Relaxed crystal structures

Ni3Fe2GeO8 (R3m), relaxed in r2SCAN:
{"group": "R3m", "cell": {"a": 5.855, "c": 14.271}, "sites": [["Ge", "3a", 0, 0, 0.375], ["Fe", "3a", 0, 0, 0.6279], ["Ni", "9b", 0.4977, 0.5023, 0.5014], ["Fe", "3a", 0, 0, -0.0045], ["O", "3a", 0, 0, 0.2503], ["O", "3a", 0, 0, 0.7578], ["O", "9b", 0.1664, 0.8336, 0.0831], ["O", "9b", 0.8406, 0.1594, 0.9178]]}

Zn2Ni3OsO8 (R-3m), relaxed in r2SCAN:
{"group": "R-3m", "cell": {"a": 5.88, "c": 14.738}, "sites": [["Zn", "6c", 0, 0, 0.3639], ["Ni", "9d", 0.5, 0, 0.5], ["Os", "3a", 0, 0, 0], ["O", "6c", 0, 0, 0.2319], ["O", "18h", 0.1532, 0.8468, 0.0806]]}

Zn2Ni3RuO8 (R-3m), relaxed in r2SCAN:
{"group": "R-3m", "cell": {"a": 5.839, "c": 14.684}, "sites": [["Zn", "6c", 0, 0, 0.3659], ["Ni", "9d", 0.5, 0, 0.5], ["Ru", "3a", 0, 0, 0], ["O", "6c", 0, 0, 0.2316], ["O", "18h", 0.1532, 0.8468, 0.0822]]}

Zn2Ni3ScO8 (R-3m), relaxed in r2SCAN:
{"group": "R-3m", "cell": {"a": 5.868, "c": 14.409}, "sites": [["Zn", "6c", 0, 0, 0.3821], ["Ni", "9d", 0.5, 0, 0.5], ["Sc", "3a", 0, 0, 0], ["O", "6c", 0, 0, 0.2476], ["O", "18h", 0.1521, 0.8479, 0.0965]]}

Zn2Ni3FeO8 (C2/m), relaxed in r2SCAN:
{"group": "C2/m", "cell": {"a": 9.937, "b": 5.912, "c": 5.923, "beta": 126.4}, "sites": [["Zn", "4i", 0.3789, 0, 0.1125], ["Ni", "2c", 0, 0, 0.5], ["Ni", "4f", 0.25, 0.25, 0.5], ["Fe", "2a", 0, 0, 0], ["O", "4i", 0.2486, 0, 0.7017], ["O", "4i", 0.2276, 0, 0.2263], ["O", "8j", 0.0157, 0.2288, 0.2645]]}

ZnNi3Fe2O8 (Cm), relaxed in r2SCAN:
{"group": "Cm", "cell": {"a": 10.057, "b": 5.899, "c": 5.839, "beta": 125.81}, "sites": [["Zn", "2a", 0.384, 0, 0.116], ["Fe", "2a", 0.6196, 0, 0.8703], ["Ni", "2a", 0.0016, 0, 0.4934], ["Ni", "4b", 0.2516, 0.2474, 0.4918], ["Fe", "2a", 0.0014, 0, -0.005], ["O", "2a", 0.2479, 0, 0.6981], ["O", "2a", 0.242, 0, 0.2351], ["O", "4b", 0.0217, 0.2318, 0.2608], ["O", "2a", 0.7542, 0, 0.2818], ["O", "2a", 0.7578, 0, 0.7556], ["O", "4b", 0.9865, 0.2376, 0.7311]]}

LiNi3Fe2O8 (Cm), relaxed in r2SCAN:
{"group": "Cm", "cell": {"a": 9.875, "b": 5.862, "c": 5.88, "beta": 126.42}, "sites": [["Li", "2a", 0.386, 0, 0.122], ["Fe", "2a", 0.627, 0, 0.8956], ["Ni", "2a", 0.0078, 0, 0.5091], ["Ni", "4b", 0.2552, 0.2463, 0.5087], ["Fe", "2a", 0.0112, 0, 0.0237], ["O", "2a", 0.2556, 0, 0.7107], ["O", "2a", 0.2321, 0, 0.2363], ["O", "4b", 0.0228, 0.2296, 0.2735], ["O", "2a", 0.7554, 0, 0.2984], ["O", "2a", 0.7745, 0, 0.7849], ["O", "4b", 0.994, 0.2358, 0.7499]]}

ZnNi3Fe2O8 (R-3m), relaxed in r2SCAN:
{"group": "R-3m", "cell": {"a": 5.824, "c": 14.272}, "sites": [["Fe", "6c", 0, 0, 0.3811], ["Ni", "9d", 0.5, 0, 0.5], ["Zn", "3a", 0, 0, 0], ["O", "6c", 0, 0, 0.251], ["O", "18h", 0.1554, 0.8446, 0.0938]]}

ZnNi3Fe2O8 (Imm2), relaxed in r2SCAN:
{"group": "Imm2", "cell": {"a": 5.831, "b": 5.853, "c": 8.294}, "sites": [["Zn", "2a", 0, 0, 0.125], ["Ni", "2b", 0, 0.5, 0.8662], ["Fe", "4d", 0, 0.2511, 0.4956], ["Ni", "4c", 0.251, 0, 0.747], ["O", "4d", 0, 0.2738, 0.2576], ["O", "4c", 0.2707, 0, 0.9917], ["O", "4d", 0, 0.2311, 0.7404], ["O", "4c", 0.2631, 0.5, -0.0012]]}
